Relaxed point defects in FeOs3Nb4Sb4 (P-43m)

Each is one defect in a periodic cell, named by the atoms that it adds and removes. Nearby atoms may have rearranged, and its site needn't be the most stable one. Unless it was free, the lattice is the bulk crystal's, which may come from another functional.

One interstitial Nb atom (Fe9Nb37Os27Sb36, charge +2, atomic moments summing to 2.9 μB), relaxed in r2SCAN:
109
Lattice="0 -6.138 -12.276 -12.276 0 6.138 -6.138 12.276 0" pbc="T T T"
Fe 0.001 -6.137 -12.274
Sb -1.511 -4.64 -10.773
Sb -4.653 -1.494 -10.784
Nb -4.628 1.504 -10.763
Nb -7.646 4.62 -10.76
Os -6.141 -3.066 -9.204
Os -3.072 -0.006 -9.205
Os -6.139 3.066 -9.2
Os -9.201 6.139 -9.202
Nb -7.651 -4.622 -7.667
Nb -10.76 -1.516 -7.67
Nb -4.629 -1.518 -7.65
Nb -7.651 1.508 -7.653
Nb -10.757 4.619 -7.654
Nb -4.621 4.6 -7.654
Sb -4.646 -4.649 -7.632
Sb -7.642 -1.5 -7.649
Sb -1.512 -1.503 -7.635
Sb -10.786 1.494 -7.636
Sb -4.647 1.484 -7.629
Sb -13.767 4.641 -7.628
Sb -7.635 4.637 -7.625
Nb -7.665 7.649 -7.649
Fe -12.304 0.028 -6.166
Fe -12.252 6.115 -6.161
Os -9.208 -3.067 -6.119
Os -3.068 -3.071 -6.134
Fe -6.137 -0.001 -6.136
Os -15.346 3.07 -6.134
Os -9.209 3.063 -6.135
Os -3.072 3.067 -6.139
Fe -6.166 6.111 -6.107
Nb -10.828 -4.695 -4.691
Nb -7.581 -1.45 -4.694
Sb -10.862 -1.417 -4.721
Sb -13.695 7.553 -4.717
Nb -13.806 -1.519 -4.623
Sb -4.624 -1.5 -4.635
Nb -1.503 -1.516 -4.624
Sb -13.776 1.487 -4.643
Nb -10.76 1.529 -4.626
Sb -7.637 1.508 -4.636
Nb -4.619 1.511 -4.623
Sb -16.915 4.624 -4.633
Nb -13.789 4.603 -4.624
Sb -10.78 4.646 -4.646
Nb -7.651 4.623 -4.621
Sb -4.649 4.638 -4.641
Sb -7.629 7.629 -4.636
Nb -10.743 7.652 -4.622
Os -12.259 -3.069 -3.066
Nb -9.209 -3.068 -3.065
Os -6.154 -3.066 -3.067
Os -9.207 -0.015 -3.069
Os -3.065 -0.003 -3.064
Os -12.278 3.069 -3.071
Os -6.139 3.067 -3.063
Os -9.209 6.142 -3.064
Os -15.345 6.155 -3.066
Os -6.132 9.208 -3.063
Nb -4.602 -1.516 -1.512
Nb -13.788 1.505 -1.512
Sb -10.777 1.511 -1.501
Nb -7.649 1.533 -1.514
Sb -4.639 1.496 -1.489
Nb -1.51 1.513 -1.513
Sb -13.776 4.625 -1.499
Nb -10.76 4.63 -1.515
Nb -4.623 4.622 -1.512
Sb -7.628 4.652 -1.491
Sb -10.764 7.641 -1.495
Sb -4.645 7.626 -1.484
Nb -7.642 7.65 -1.507
Sb -7.624 10.783 -1.489
Nb -10.827 -1.447 -1.447
Sb -7.553 -1.414 -1.415
Sb -16.997 7.549 -1.413
Nb -13.719 7.584 -1.445
Fe -12.276 0.004 0.003
Fe -6.108 0.029 0.03
Os -9.207 3.073 -0.004
Os -3.066 3.074 0.004
Fe -12.276 6.138 0.002
Fe -6.139 6.141 0.004
Os -15.343 9.208 -0.015
Os -9.203 9.212 0.003
Sb -10.773 -1.5 1.513
Sb -13.769 1.492 1.496
Nb -10.76 1.513 1.507
Sb -7.63 1.497 1.492
Nb -4.624 1.514 1.516
Nb -13.788 4.62 1.513
Sb -10.785 4.645 1.488
Nb -7.648 4.625 1.507
Sb -13.777 7.635 1.513
Sb -7.632 7.627 1.495
Nb -16.896 7.651 1.532
Nb -10.759 7.652 1.512
Nb -13.786 10.76 1.531
Sb -10.776 10.785 1.5
Os -9.204 0.002 3.071
Os -12.273 3.073 3.068
Os -15.35 6.139 3.068
Os -9.211 6.138 3.068
Os -12.278 9.209 3.065
Sb -10.777 1.499 4.627
Sb -13.774 4.646 4.642
Nb -13.79 7.65 4.627
Nb -16.897 10.761 4.632

One interstitial Os atom (Fe9Nb36Os28Sb36, charge +2), relaxed in r2SCAN:
109
Lattice="0 -6.138 -12.276 -12.276 0 6.138 -6.138 12.276 0" pbc="T T T"
Sb -1.498 -4.636 -10.771
Sb -4.655 -1.492 -10.783
Nb -4.627 1.51 -10.762
Nb -7.644 4.623 -10.762
Os -6.146 -3.066 -9.2
Os -3.069 -0.008 -9.206
Os -6.135 3.07 -9.201
Os -9.197 6.145 -9.2
Nb -7.65 -4.623 -7.659
Nb -10.764 -1.514 -7.664
Nb -7.65 1.507 -7.652
Nb -10.755 4.616 -7.659
Nb -4.622 4.61 -7.653
Sb -4.645 -4.65 -7.632
Sb -7.647 -1.502 -7.636
Nb -4.625 -1.518 -7.65
Sb -1.5 -1.507 -7.639
Sb -10.791 1.495 -7.639
Sb -4.647 1.483 -7.63
Sb -13.766 4.643 -7.631
Sb -7.635 4.636 -7.622
Nb -7.653 7.648 -7.649
Fe -12.304 0.026 -6.165
Fe -12.253 6.116 -6.161
Os -9.209 -3.067 -6.085
Os -3.067 -3.074 -6.134
Fe -6.133 0.001 -6.141
Os -15.346 3.077 -6.131
Os -9.213 3.059 -6.132
Os -3.072 3.069 -6.143
Fe -6.162 6.114 -6.111
Nb -10.808 -4.673 -4.672
Nb -7.601 -1.47 -4.673
Sb -10.853 -1.425 -4.715
Sb -13.703 7.561 -4.711
Nb -13.797 -1.516 -4.625
Sb -4.636 -1.506 -4.633
Nb -1.504 -1.515 -4.626
Sb -13.778 1.488 -4.647
Nb -10.763 1.518 -4.629
Sb -7.64 1.495 -4.635
Nb -4.622 1.507 -4.625
Sb -16.913 4.639 -4.632
Nb -13.789 4.613 -4.627
Sb -10.781 4.645 -4.649
Nb -7.655 4.614 -4.618
Sb -4.651 4.635 -4.641
Sb -7.629 7.627 -4.636
Nb -10.753 7.651 -4.624
Os -12.223 -3.068 -3.066
Os -9.208 -3.068 -3.067
Os -6.189 -3.067 -3.068
Os -9.208 -0.05 -3.07
Os -3.066 -0.004 -3.066
Os -12.279 3.069 -3.076
Os -6.143 3.064 -3.061
Os -9.214 6.146 -3.067
Os -15.344 6.189 -3.069
Os -6.128 9.208 -3.069
Nb -10.807 -1.465 -1.468
Nb -4.611 -1.512 -1.512
Nb -13.787 1.507 -1.513
Sb -10.775 1.5 -1.507
Nb -7.648 1.523 -1.514
Sb -4.637 1.498 -1.488
Nb -1.507 1.514 -1.511
Sb -13.779 4.636 -1.505
Nb -10.763 4.625 -1.516
Nb -4.624 4.625 -1.512
Sb -7.631 4.654 -1.492
Nb -13.741 7.603 -1.468
Sb -10.776 7.644 -1.499
Sb -4.645 7.629 -1.484
Nb -7.646 7.652 -1.51
Sb -7.623 10.783 -1.491
Sb -7.561 -1.422 -1.427
Sb -16.987 7.559 -1.425
Os -15.344 9.21 -0.054
Fe -12.279 0.007 0.005
Fe -6.11 0.028 0.025
Fe -0.002 -0.003 -0.004
Os -9.207 3.07 -0.008
Os -3.063 3.078 0.007
Fe -12.273 6.133 0.002
Fe -6.141 6.142 0.003
Os -9.205 9.214 -0.001
Sb -10.768 -1.502 1.499
Sb -13.769 1.492 1.494
Nb -10.761 1.513 1.507
Sb -7.628 1.499 1.492
Nb -4.615 1.521 1.519
Nb -13.788 4.623 1.507
Sb -10.784 4.645 1.485
Nb -7.651 4.625 1.51
Nb -16.898 7.65 1.52
Sb -13.781 7.638 1.497
Sb -7.633 7.63 1.495
Nb -10.763 7.652 1.508
Nb -13.786 10.763 1.518
Sb -10.775 10.79 1.498
Os -9.201 0.005 3.069
Os -12.272 3.074 3.067
Os -15.353 6.143 3.063
Os -9.212 6.136 3.069
Os -12.283 9.213 3.059
Sb -10.774 1.503 4.637
Sb -13.776 4.649 4.637
Nb -13.796 7.657 4.616
Nb -16.897 10.764 4.627

One Nb vacancy (Fe9Nb35Os27Sb36, charge -5), loosely relaxed in r2SCAN:
107
Lattice="0 -6.138 -12.276 -12.276 0 6.138 -6.138 12.276 0" pbc="T T T"
Sb -1.331 -4.642 -10.781
Sb -4.621 -1.458 -10.799
Nb -4.62 1.566 -10.773
Nb -7.64 4.638 -10.816
Os -6.104 -3.043 -9.231
Os -3.077 0.041 -9.194
Os -6.125 3.094 -9.228
Os -9.202 6.153 -9.227
Nb -4.62 -1.493 -7.66
Sb -7.581 -1.434 -7.676
Nb -7.636 1.544 -7.673
Nb -10.758 4.634 -7.66
Nb -4.599 4.631 -7.654
Nb -7.65 7.671 -7.663
Nb -7.649 -4.602 -7.649
Sb -4.65 -4.649 -7.638
Nb -10.731 -1.513 -7.641
Sb -1.539 -1.447 -7.581
Sb -10.784 1.488 -7.631
Sb -4.645 1.526 -7.628
Sb -13.774 4.657 -7.616
Sb -7.622 4.664 -7.647
Os -9.092 -2.951 -6.248
Fe -6.122 0.037 -6.15
Os -9.197 3.076 -6.152
Os -3.106 -3.061 -6.128
Fe -12.264 0.014 -6.124
Os -15.358 3.079 -6.13
Os -3.053 3.054 -6.101
Fe -12.27 6.146 -6.132
Fe -6.135 6.143 -6.133
Sb -4.681 -1.494 -4.651
Sb -10.797 4.622 -4.653
Sb -7.663 7.613 -4.668
Sb -10.776 -1.619 -4.637
Nb -13.776 -1.51 -4.602
Nb -7.66 -1.516 -4.643
Nb -1.532 -1.525 -4.624
Sb -13.765 1.5 -4.644
Nb -10.759 1.468 -4.63
Sb -7.635 1.486 -4.649
Nb -4.631 1.513 -4.625
Nb -13.79 4.622 -4.599
Nb -7.647 4.621 -4.64
Sb -4.647 4.645 -4.649
Sb -16.918 4.812 -4.65
Sb -13.906 7.626 -4.643
Nb -10.818 7.631 -4.635
Os -9.213 -0.002 -3.068
Os -3.104 -0.017 -3.085
Os -6.139 3.066 -3.066
Os -9.218 6.117 -3.07
Os -12.296 9.192 -3.076
Os -6.162 9.175 -3.1
Os -12.385 -2.952 -2.956
Os -12.249 3.038 -3.046
Os -15.231 6.021 -2.953
Sb -16.92 7.631 -1.62
Nb -10.782 -1.52 -1.506
Sb -7.645 -1.507 -1.49
Nb -4.652 -1.534 -1.524
Nb -13.779 1.515 -1.488
Sb -10.774 1.47 -1.454
Nb -7.649 1.497 -1.511
Sb -4.641 1.485 -1.488
Nb -1.5 1.464 -1.492
Nb -10.746 4.601 -1.501
Sb -7.622 4.639 -1.496
Nb -4.608 4.616 -1.513
Nb -13.798 7.627 -1.508
Sb -10.809 7.604 -1.5
Nb -7.66 7.634 -1.532
Sb -4.647 7.637 -1.508
Sb -7.687 10.728 -1.543
Sb -13.715 4.6 -1.433
Fe -6.267 12.147 -0.128
Fe -12.291 0.01 0.038
Fe -6.146 -0.01 -0.009
Os -9.188 3.068 0.014
Os -3.058 3.06 0.01
Fe -12.253 6.117 0.034
Fe -6.14 6.144 -0.019
Os -15.359 9.195 0.007
Os -9.241 9.179 -0.021
Sb -10.791 -1.499 1.503
Sb -13.765 1.483 1.532
Sb -7.607 1.483 1.507
Nb -4.577 1.516 1.506
Nb -13.771 4.604 1.548
Sb -10.771 4.636 1.517
Nb -7.628 4.635 1.502
Nb -16.91 7.633 1.47
Sb -13.77 7.619 1.495
Nb -10.768 7.649 1.515
Sb -7.62 7.651 1.472
Nb -13.806 10.757 1.52
Sb -10.785 10.783 1.486
Nb -10.753 1.509 1.568
Os -9.19 6.171 3.044
Os -9.219 0.009 3.08
Os -12.255 3.054 3.097
Os -15.338 6.125 3.08
Os -12.285 9.214 3.074
Nb -13.789 7.654 4.638
Nb -16.947 10.769 4.633
Sb -13.748 4.641 4.667
Sb -10.776 1.488 4.817
